Relaxed point defects in Ge2TeS (P21/m)

Each is one defect in a periodic cell, named by the atoms that it adds and removes. Nearby atoms may have rearranged, and its site needn't be the most stable one. Unless it was free, the lattice is the bulk crystal's, which may come from another functional.

Bi in place of one Ge atom (BiGe23S12Te12, charge -1), relaxed in r2SCAN:
48
Lattice="4.8195 0 8.3683 7.1416 0 -8.4684 0 12.0481 0" pbc="T T T"
S 5.788 0.997 -5.415
S 5.914 5.035 -5.379
S 5.869 8.991 -5.406
Ge 7.992 0.951 -4.494
Ge 8.04 9.044 -4.512
Ge 8.075 4.954 -4.427
Ge 5.126 3.06 -3.997
Ge 5.097 11.061 -4.037
Ge 5.225 7.029 -3.936
S 7.316 2.954 -3.058
S 7.439 7.033 -3.079
S 7.301 11.076 -3.097
Te 3.884 0.98 -1.943
Te 10.231 0.991 -1.289
Te 4.694 4.996 -1.297
Te 10.578 5.019 -1.315
Te 10.576 9.024 -1.272
Te 4.719 9.063 -1.258
Ge 1.14 0.918 -0.904
Ge 1.442 4.987 -0.692
Ge 1.411 8.985 -0.658
Ge 7.452 4.995 -0.47
Ge 7.488 9.018 -0.465
Bi 7.033 0.98 -0.371
Ge 4.414 2.673 0.179
Ge 4.452 11.434 0.21
Ge 10.602 3 0.575
Ge 10.539 7.039 0.58
Ge 4.497 7.07 0.587
Ge 10.595 11.119 0.629
Te 1.645 2.941 1.057
Te 1.6 11.085 1.112
Te 1.624 7.004 1.205
Te 7.609 7.03 1.359
Te 7.758 3.172 1.544
Te 7.738 10.897 1.546
S 4.465 1.018 2.969
S 4.579 5.017 2.986
S 4.545 9.049 2.953
Ge 6.72 0.97 3.851
Ge 6.755 4.974 3.911
Ge 6.713 9.054 3.878
Ge 3.787 11.134 4.322
Ge 3.835 3.06 4.364
Ge 3.917 7.06 4.411
S 6.027 2.974 5.266
S 6.103 7.066 5.277
S 5.972 11.104 5.267

Bi in place of one Ge atom (BiGe23S12Te12, atomic moments summing to 0.6 μB), loosely relaxed in r2SCAN:
48
Lattice="4.8195 0 8.3683 7.1416 0 -8.4684 0 12.0481 0" pbc="T T T"
S 5.779 0.999 -5.413
S 5.922 5.032 -5.397
S 5.872 8.992 -5.416
Ge 7.994 0.954 -4.487
Ge 8.039 9.009 -4.49
Ge 8.075 4.968 -4.417
Ge 5.129 3.052 -4.003
Ge 5.194 7.023 -3.991
Ge 5.096 11.074 -4.041
S 7.314 2.951 -3.058
S 7.398 7.03 -3.078
S 7.3 11.079 -3.096
Te 3.911 0.993 -1.941
Te 10.206 1.003 -1.331
Te 4.701 5.008 -1.264
Te 10.596 5.038 -1.281
Te 4.701 9.049 -1.251
Te 10.572 9.03 -1.261
Ge 1.191 0.924 -0.917
Ge 1.438 5.006 -0.664
Ge 1.432 8.984 -0.641
Ge 7.462 5.004 -0.476
Ge 7.512 8.999 -0.461
Bi 7.078 0.956 -0.409
Ge 4.356 2.751 0.193
Ge 4.394 11.355 0.189
Ge 10.566 3.02 0.563
Ge 4.501 7.08 0.65
Ge 10.543 7.064 0.627
Ge 10.57 11.107 0.604
Te 1.651 2.957 1.077
Te 1.65 11.076 1.114
Te 1.646 7.016 1.231
Te 7.642 7.018 1.375
Te 7.749 3.167 1.511
Te 7.775 10.881 1.535
S 4.549 9.038 2.935
S 4.451 1.02 2.982
S 4.58 5.016 2.969
Ge 6.721 0.972 3.861
Ge 6.751 4.987 3.909
Ge 6.711 9.033 3.885
Ge 3.782 11.144 4.326
Ge 3.834 3.043 4.364
Ge 3.897 7.051 4.369
S 6.033 2.969 5.26
S 6.083 7.059 5.265
S 5.975 11.104 5.264

Bi in place of one Ge atom (BiGe47S24Te24, charge +1), relaxed in r2SCAN:
96
Lattice="7.1416 -8.0321 -8.4684 7.1416 8.0321 -8.4684 10.8001 -8.0321 8.3183" pbc="T T T"
S 12.815 1.002 -13.89
Ge 15.109 -3.083 -13.158
Ge 12.297 -1.012 -12.399
S 20.542 -5.007 -11.672
S 14.562 -0.988 -11.688
S 14.562 -5.019 -11.639
Te 17.605 -3.012 -9.767
Te 11.615 -3.006 -9.717
Te 11.481 1.008 -9.715
Bi 14.582 1.006 -9.414
Ge 8.581 -7.027 -9.261
Ge 14.567 -7.029 -9.29
Ge 20.543 -7.03 -9.346
Ge 14.557 -3.06 -9.283
Ge 8.564 -3.02 -9.268
Ge 8.563 5.027 -9.267
Ge 8.507 1.003 -9.218
Ge 11.678 -5.023 -7.759
Ge 17.676 -5.027 -7.811
Ge 11.634 -1.027 -7.728
Ge 11.632 3.05 -7.726
Te 20.607 -9.034 -7.378
Te 20.608 -5.022 -7.376
Te 8.642 -9.033 -7.29
Te 14.627 -9.018 -7.32
Te 8.643 -5.017 -7.29
Te 14.629 -5.033 -7.323
Te 14.642 -1.079 -7.27
Te 8.638 -1.014 -7.268
Te 8.642 3.027 -7.268
S 17.661 -7.026 -5.48
S 17.679 -3.001 -5.49
S 11.674 -7.026 -5.421
S 5.707 -3.002 -5.385
S 11.683 -3.013 -5.425
S 5.705 1.005 -5.37
S 11.687 1.006 -5.405
S 5.711 5.009 -5.385
Ge 7.943 -7.038 -4.784
Ge 13.928 -11.032 -4.678
Ge 19.928 -11.038 -4.737
Ge 13.924 -7.034 -4.69
Ge 19.909 -7.032 -4.746
Ge 7.962 -2.961 -4.682
Ge 13.928 -3.036 -4.681
Ge 19.924 -3.025 -4.738
Ge 7.964 0.995 -4.658
Ge 13.938 0.997 -4.687
Ge 17.109 -9.033 -4.012
Ge 17.108 -4.997 -4.01
Ge 17.13 -0.985 -3.984
Ge 11.124 -9.021 -3.937
Ge 5.153 -4.996 -3.929
Ge 11.124 -5.006 -3.938
Ge 5.157 -0.975 -3.88
Ge 11.147 -0.989 -3.923
Ge 5.158 3.005 -3.881
Ge 11.146 3.024 -3.922
S 19.382 -13.038 -3.254
S 19.353 -9.03 -3.261
S 19.353 -5.015 -3.26
S 13.378 -9.031 -3.208
S 7.417 -5.027 -3.218
S 13.377 -5.017 -3.208
S 7.419 -0.999 -3.169
S 13.401 -1.009 -3.204
Te 16.435 -11.038 -1.367
Te 16.436 -7.027 -1.35
Te 16.437 -3.012 -1.369
Te 16.435 1.008 -1.376
Te 10.587 -7.023 -1.304
Te 10.466 -3.004 -1.298
Te 4.477 1.007 -1.269
Te 10.464 1.007 -1.318
Te 4.476 -3.009 -1.249
Ge 13.393 -11.06 -0.879
Ge 13.392 -3.003 -0.88
Ge 13.484 -7.029 -0.827
Ge 7.415 -2.96 -0.809
Ge 16.499 -13.054 0.592
Ge 16.491 -9.062 0.614
Ge 16.493 -4.987 0.611
Ge 16.497 -0.989 0.59
Ge 10.565 -9.066 0.69
Ge 10.563 -4.977 0.691
Ge 4.534 -0.986 0.71
Ge 10.533 -0.986 0.659
Te 13.487 -9.047 1.107
Te 13.488 -5.008 1.107
Te 7.502 -4.94 1.198
S 10.541 -7.026 3.001
S 4.542 -3.009 3.046
S 10.54 -3.019 2.979
Ge 12.791 -7.032 3.734
Ge 9.991 -5.012 4.482
S 12.239 -9.038 5.215

Bi in place of one Ge atom (BiGe23S12Te12, charge +1), loosely relaxed in HSE06:
48
Lattice="4.8195 0 8.3683 7.1416 0 -8.4684 0 12.0481 0" pbc="T T T"
S 5.785 0.996 -5.437
S 5.805 5.011 -5.415
S 5.806 9.03 -5.412
Ge 7.995 0.975 -4.609
Ge 8 5.009 -4.54
Ge 8.005 8.965 -4.546
Ge 5.119 3.035 -4.028
Ge 5.116 7.054 -4.013
Ge 5.13 11.066 -4.02
S 7.339 11.061 -3.155
S 7.323 2.993 -3.148
S 7.315 7.025 -3.13
Te 10.541 0.992 -1.388
Te 10.483 5.02 -1.359
Te 10.495 9.023 -1.356
Te 4.407 1.003 -1.326
Te 4.491 5.02 -1.307
Te 4.497 9.031 -1.31
Bi 7.454 0.988 -0.726
Ge 7.391 5.044 -0.672
Ge 7.384 8.98 -0.674
Ge 1.457 0.985 -0.571
Ge 1.399 5.012 -0.627
Ge 1.393 8.993 -0.629
Ge 10.587 3.043 0.495
Ge 10.546 7.046 0.516
Ge 10.593 11.051 0.497
Ge 4.5 3.056 0.562
Ge 4.553 7.051 0.571
Ge 4.496 11.048 0.557
Te 7.465 7.033 1.202
Te 1.477 3.031 1.269
Te 7.45 3.121 1.267
Te 1.48 7.028 1.256
Te 1.497 11.034 1.267
Te 7.481 10.954 1.263
S 4.64 0.995 3.021
S 4.634 5.023 3.034
S 4.65 9.028 3.029
Ge 6.828 0.975 3.905
Ge 6.818 4.996 3.934
Ge 6.834 9 3.937
Ge 3.959 3.037 4.424
Ge 3.95 7.065 4.424
Ge 3.971 11.068 4.431
S 6.156 3.012 5.31
S 6.14 7.037 5.335
S 6.169 11.04 5.314

Bi in place of one Ge atom (BiGe23S12Te12, atomic moments summing to 0.6 μB), relaxed in HSE06:
48
Lattice="4.8195 0 8.3683 7.1416 0 -8.4684 0 12.0481 0" pbc="T T T"
S 5.789 1 -5.399
S 5.921 5.031 -5.393
S 5.869 8.989 -5.408
Ge 7.994 0.962 -4.465
Ge 8.031 8.992 -4.483
Ge 8.069 4.98 -4.416
Ge 5.122 3.054 -4.004
Ge 5.184 7.025 -4
Ge 5.092 11.08 -4.038
S 7.303 2.963 -3.058
S 7.381 7.027 -3.079
S 7.288 11.083 -3.093
Te 3.913 0.989 -1.924
Te 10.179 0.994 -1.314
Te 10.608 5.04 -1.277
Te 10.591 9.015 -1.25
Te 4.707 5.001 -1.249
Te 4.718 9.044 -1.241
Ge 1.177 0.933 -0.931
Ge 1.426 5.015 -0.675
Ge 1.418 8.991 -0.652
Ge 7.454 5.015 -0.509
Ge 7.489 8.997 -0.486
Bi 7.107 0.961 -0.393
Ge 4.353 2.738 0.212
Ge 4.39 11.351 0.211
Ge 10.561 3.023 0.567
Ge 10.537 7.054 0.632
Ge 10.565 11.085 0.608
Ge 4.494 7.077 0.668
Te 1.673 2.955 1.052
Te 1.668 11.097 1.086
Te 1.657 7.019 1.216
Te 7.659 7.026 1.359
Te 7.755 3.168 1.475
Te 7.776 10.882 1.506
S 4.554 9.038 2.948
S 4.47 1.022 2.999
S 4.581 5.011 2.971
Ge 6.737 0.975 3.872
Ge 6.747 4.982 3.907
Ge 6.714 9.028 3.886
Ge 3.787 11.146 4.333
Ge 3.84 3.042 4.367
Ge 3.889 7.054 4.351
S 6.037 2.971 5.263
S 6.069 7.054 5.254
S 5.978 11.109 5.265

Bi in place of one Ge atom (BiGe23S12Te12, charge -1), relaxed in HSE06:
48
Lattice="4.8195 0 8.3683 7.1416 0 -8.4684 0 12.0481 0" pbc="T T T"
S 5.793 0.995 -5.403
S 5.913 5.033 -5.374
S 5.862 8.988 -5.401
Ge 7.99 0.954 -4.479
Ge 8.03 9.031 -4.507
Ge 8.068 4.966 -4.422
Ge 5.119 3.061 -3.998
Ge 5.089 11.066 -4.038
Ge 5.219 7.029 -3.946
S 7.303 2.964 -3.065
S 7.426 7.032 -3.08
S 7.286 11.075 -3.102
Te 3.875 0.979 -1.931
Te 10.205 0.981 -1.267
Te 4.717 4.983 -1.269
Te 10.588 5.019 -1.305
Te 10.584 9.015 -1.267
Te 4.732 9.069 -1.243
Ge 1.123 0.927 -0.91
Ge 1.422 4.993 -0.706
Ge 1.398 8.996 -0.667
Ge 7.455 5.002 -0.493
Ge 7.475 9.016 -0.48
Bi 7.055 0.978 -0.364
Ge 4.398 2.654 0.194
Ge 4.455 11.45 0.227
Ge 10.601 2.998 0.582
Ge 10.544 7.038 0.584
Ge 4.501 7.07 0.609
Ge 10.609 11.105 0.637
Te 1.656 2.935 1.04
Te 1.615 11.11 1.093
Te 1.645 7.009 1.183
Te 7.638 7.032 1.351
Te 7.76 3.169 1.515
Te 7.75 10.903 1.526
S 4.48 1.017 2.985
S 4.581 5.014 2.986
S 4.547 9.044 2.96
Ge 6.732 0.968 3.863
Ge 6.751 4.967 3.908
Ge 6.713 9.054 3.879
Ge 3.789 11.131 4.32
Ge 3.841 3.059 4.363
Ge 3.906 7.062 4.394
S 6.03 2.976 5.264
S 6.086 7.062 5.263
S 5.969 11.104 5.264
